Relaxed surfaces of AgRh2F7 (Imma)

Miller indices refer to the conventional cell with roughly a = 7.3 Å, b = 10.4 Å, c = 7.6 Å. A slab's termination, or an adsorbate's site, needn't be the most stable one. Unless it was free, the lattice is the bulk crystal's, which may come from another functional.

A (130) slab (8 Ag, 56 F and 16 Rh atoms), relaxed in r2SCAN with the first 27 atoms held:
80
Lattice="7.7228 0 0 -3.8614 12.2723 0 0 0 26.7466" pbc="T T F"
F 0.508 10.968 11.27
F 3.353 11.624 11.572
F 1.803 0.908 11.77
F 2.669 9.045 11.866
F 5.664 4.91 11.963
F 3.353 6.467 12.16
F 0.508 7.122 12.463
Ag 0 4.596 12.644
Rh 3.861 4.596 12.644
Rh 1.931 10.732 12.644
F -0.508 2.07 12.825
F 4.37 2.725 13.127
F 2.059 4.282 13.325
F 5.053 0.147 13.422
F -1.803 8.284 13.518
F 0.508 9.841 13.716
F 3.353 10.496 14.018
Rh 5.792 1.834 14.199
Rh 0 7.97 14.199
Ag 3.861 7.97 14.199
F 4.37 5.443 14.38
F -0.508 6.099 14.683
F 1.803 7.656 14.88
F 6.531 3.52 14.977
F -2.059 11.657 15.073
F 7.215 0.942 15.271
F 4.37 1.597 15.573
F 4.439 8.362 7.349
F -2.069 12.034 7.314
F 2.012 7.093 7.403
F 0.135 9.302 7.708
Ag 4.015 10.521 7.846
Rh 3.8 6.698 8.044
Ag -0.067 6.767 7.988
F 0.635 4.346 8.132
F 3.32 4.814 8.487
F 5.626 6.241 8.536
F 2.527 2.255 8.643
F 0.393 12.014 8.672
Rh 2.372 0.281 9.06
F 2.327 9.978 9.223
F 0.434 0.546 9.342
Rh 0.425 10.147 9.389
Rh 1.891 3.961 9.516
F -1.58 10.612 9.508
F 3.434 7.522 9.758
F 0.446 8.281 10.104
F 1.201 5.666 10.328
F 5.843 1.53 10.468
F 0.421 3.1 10.595
F 3.321 3.675 10.957
Rh -0.063 1.231 11.105
Rh 1.934 7.364 11.077
Ag 3.816 1.225 11.167
Ag -0.053 11.336 15.715
Rh 5.793 5.2 15.764
Rh 3.815 11.334 15.751
F -0.528 8.879 15.896
F 4.313 9.469 16.27
F 1.991 11.034 16.384
F 5.069 6.902 16.508
F 4.3 4.279 16.728
F -0.428 5.032 17.085
F 2.318 1.953 17.365
Rh -1.944 8.592 17.351
Rh 4.302 2.413 17.456
F -3.398 12.006 17.531
F 6.2 2.607 17.559
Rh -1.435 12.25 17.841
F 4.305 0.581 18.237
F 1.779 6.256 18.298
F -1.322 10.266 18.272
F -0.514 7.712 18.366
Ag 0.33 2.076 18.648
F 4.525 8.202 18.739
Rh -0.05 5.825 18.811
Ag 3.821 5.801 18.853
F 4.009 3.251 19.142
F 0.572 4.141 19.508
F 5.884 5.459 19.475

A (100) slab (12 Ag, 84 F and 24 Rh atoms), relaxed in r2SCAN:
120
Lattice="10.2764 0 0 0 15.4456 0 0 0 25.5449" pbc="T T F"
F 8.781 3.201 7.418
F 8.781 10.924 7.418
F 6.342 4.625 7.63
F 6.342 12.348 7.63
F 3.913 3.457 7.695
F 3.913 11.18 7.695
F 0.868 2.402 7.813
F 0.868 10.125 7.813
Rh 8.239 5.012 7.986
Rh 8.239 12.735 7.986
F 10.244 5.259 8.324
F 10.244 12.981 8.324
Ag 5.067 0.254 8.919
F 4.327 5.89 8.926
Ag 0.691 7.592 8.859
Ag 5.067 7.977 8.919
F 4.327 13.613 8.926
Ag 0.691 15.315 8.859
Rh 9.997 3.28 8.992
Rh 5.059 4.082 9.018
Rh 9.997 11.003 8.992
Rh 5.059 11.805 9.018
F 5.858 2.315 9.144
F 7.774 6.641 9.051
F 5.858 10.037 9.144
F 7.774 14.363 9.051
F 2.715 1.12 9.175
F 2.715 8.843 9.175
F 9.508 1.532 9.549
F 9.508 9.255 9.549
F 1.1 3.257 10.462
F 3.789 3.558 10.484
F 8.914 4.275 10.55
F 1.1 10.979 10.462
F 3.789 11.281 10.484
F 8.914 11.998 10.55
F 6.201 4.729 10.595
F 6.201 12.452 10.595
Rh 2.623 1.991 10.898
Rh 7.757 5.913 10.905
Rh 2.623 9.714 10.898
Rh 7.757 13.636 10.905
F 9.398 7.002 11.139
F 9.398 14.725 11.139
F 4.202 0.818 11.213
F 4.202 8.541 11.213
F 1.488 0.405 11.345
F 1.488 8.128 11.345
F 6.691 7.532 11.376
F 6.691 15.254 11.376
F 4.558 6.073 12.401
F 4.558 13.795 12.401
F 9.629 1.814 12.471
F 9.629 9.537 12.471
Rh 0.086 0.023 12.703
Rh 5.259 0.132 12.739
Ag 0.067 3.892 12.714
F 7.695 5.145 12.738
Rh 0.086 7.746 12.703
Rh 5.259 7.855 12.739
Ag 0.067 11.615 12.714
F 7.695 12.868 12.738
F 2.61 2.839 12.765
Ag 5.089 3.974 12.773
F 2.61 10.562 12.765
Ag 5.089 11.697 12.773
F 5.921 1.944 13.034
F 0.827 5.958 12.964
F 5.921 9.667 13.034
F 0.827 13.68 12.964
F 3.769 0.408 14.033
F 3.769 8.131 14.033
F 1.097 0.742 14.238
F 9.044 7.341 14.164
F 1.097 8.464 14.238
F 9.044 15.064 14.164
F 6.301 7.237 14.347
F 6.301 14.96 14.347
Rh 2.616 1.941 14.598
Rh 7.761 5.882 14.585
Rh 2.616 9.664 14.598
Rh 7.761 13.605 14.585
F 9.185 4.513 14.832
F 9.185 12.236 14.832
F 6.366 4.485 14.924
F 6.366 12.208 14.924
F 1.451 3.474 15.115
F 1.451 11.197 15.115
F 4.337 2.823 15.172
F 3.927 5.508 15.213
F 4.337 10.546 15.172
F 3.927 13.231 15.213
F 9.584 1.899 15.932
F 9.584 9.622 15.932
F 2.598 1.066 16.323
Ag 4.602 7.7 16.312
F 2.598 8.789 16.323
Ag 4.602 15.423 16.312
Rh 10.213 3.661 16.417
Rh 4.832 4.32 16.368
Rh 10.213 11.384 16.417
Rh 4.832 12.043 16.368
F 7.903 6.412 16.516
Ag 0.231 7.65 16.501
F 7.903 14.135 16.516
Ag 0.231 15.373 16.501
F 0.494 5.476 16.899
F 0.494 13.199 16.899
F 3.356 4.083 17.448
F 3.356 11.806 17.448
Rh 7.084 4.833 17.509
F 5.352 5.864 17.535
Rh 7.084 12.556 17.509
F 5.352 13.587 17.535
F 8.714 3.792 17.667
F 8.714 11.515 17.667
F 0.888 2.819 17.778
F 5.865 3.228 17.766
F 0.888 10.541 17.778
F 5.865 10.951 17.766

A (110) slab (8 Ag, 56 F and 16 Rh atoms), relaxed in r2SCAN with the first 34 atoms held:
80
Lattice="7.4238 0 0 -0.6101 13.1918 0 0 0 26.4421" pbc="T T F"
F 4.246 1.991 11.219
F 0.23 8.587 11.219
F 7.034 2.173 11.276
F 3.017 8.769 11.276
Ag 0.162 0.098 11.716
Rh 3.874 0.098 11.716
Rh 5.577 3.396 11.716
Rh -0.143 6.694 11.716
Ag 3.569 6.694 11.716
Rh 1.56 9.992 11.716
F 4.12 4.62 12.155
F 6.908 4.802 12.212
F 0.103 11.216 12.155
F 2.891 11.398 12.212
F 2.382 0.856 12.797
F 5.789 7.452 12.797
F 5.187 0.034 13.221
F 1.17 6.63 13.221
F 5.744 2.903 13.645
F 1.727 9.499 13.645
F 0.161 0.693 14.23
F 3.568 7.289 14.23
F 1.602 3.086 14.287
F 5.009 9.682 14.287
Rh 2.021 1.231 14.726
Rh 5.733 1.231 14.726
Ag 0.012 4.529 14.726
Rh 1.716 7.827 14.726
Rh 5.428 7.827 14.726
Ag 3.419 11.125 14.726
F 3.88 1.768 15.223
F 5.846 5.971 15.166
F -0.137 8.364 15.223
F 1.829 12.567 15.166
F 4.64 4.412 7.37
F 2.308 0.572 7.599
F 5.503 7.098 7.628
F -0.171 5.045 8.175
F 3.33 11.652 8.2
F 5.337 0.936 8.302
Ag 3.691 2.377 8.34
F 1.289 7.457 8.365
Ag 6.932 8.711 8.615
Rh 5.401 5.528 8.72
Rh 1.658 5.572 8.737
Rh 1.502 12.223 8.722
Rh 5.148 12.262 8.703
F 2.056 3.687 8.966
F 5.634 10.388 8.958
F -0.393 12.814 9.129
F 3.542 6.068 9.254
F 5.37 3.829 9.806
F 1.341 10.497 9.797
F 5.985 6.778 10.226
F 2.537 0.204 10.272
F 1.35 5.905 10.647
F 4.778 12.546 10.636
F 1.719 6.141 15.807
F 5.099 12.734 15.801
F 6.221 2.418 16.214
F 2.267 9.048 16.184
F 1.714 1.644 16.63
F 5.11 8.232 16.647
F 0.499 4.272 17.196
F 3.914 10.865 17.309
F 3.322 4.458 17.455
F 6.695 11.046 17.479
Rh 0.16 2.361 17.712
Rh 1.833 5.678 17.719
Rh 3.538 8.918 17.742
Rh 5.241 12.325 17.728
Ag 0.014 9.054 17.834
F 4.365 0.334 18.136
Ag 3.852 2.449 18.063
F 0.351 6.902 18.107
F 7.208 0.486 18.239
F 3.167 7.035 18.278
F 6.102 2.931 18.786
F 2.124 9.497 18.894
F 1.511 2.543 19.052

A (011) slab (4 Ag, 28 F and 8 Rh atoms), relaxed in r2SCAN with the first 14 atoms held:
40
Lattice="7.4238 0 0 3.7058 6.4327 0 0 0 26.693" pbc="T T F"
Ag 0.461 0.266 11.428
Rh 4.173 0.266 11.428
Rh 2.314 3.483 11.428
Rh 6.025 3.483 11.428
F 5.664 1.545 11.756
F 4.166 4.137 11.756
F 9.192 5.313 12.018
F 6.444 3.725 13.319
F 3.8 0.467 13.374
F 2.302 3.059 13.374
F 1.012 0.585 13.524
Rh 2.469 1.427 14.514
Ag 8.034 4.643 14.514
F 3.926 2.269 15.505
F 5.714 0.665 7.275
F 3.429 4.62 7.275
F 8.169 4.722 7.542
Ag 4.573 2.643 7.632
Rh 9.604 5.551 8.393
F 11.073 6.4 9.337
F 4.564 0.141 9.51
F 2.401 3.884 9.51
F 5.569 3.219 9.567
F 2.827 1.634 10.882
F 7.883 2.827 11.098
F 6.385 5.42 11.098
F 8.587 2.387 15.636
F 6.354 6.249 15.636
F 9.496 5.488 15.891
F 6.866 3.968 17.198
F 6.741 1.338 17.346
F 4.524 5.174 17.346
Ag 4.601 2.659 17.574
Rh 8.284 2.607 17.676
Rh 10.104 5.84 17.736
Rh 6.394 5.877 17.676
F 4.55 0.06 18.166
F 2.323 3.912 18.166
F 2.213 1.279 18.293
F 10.733 6.204 19.504
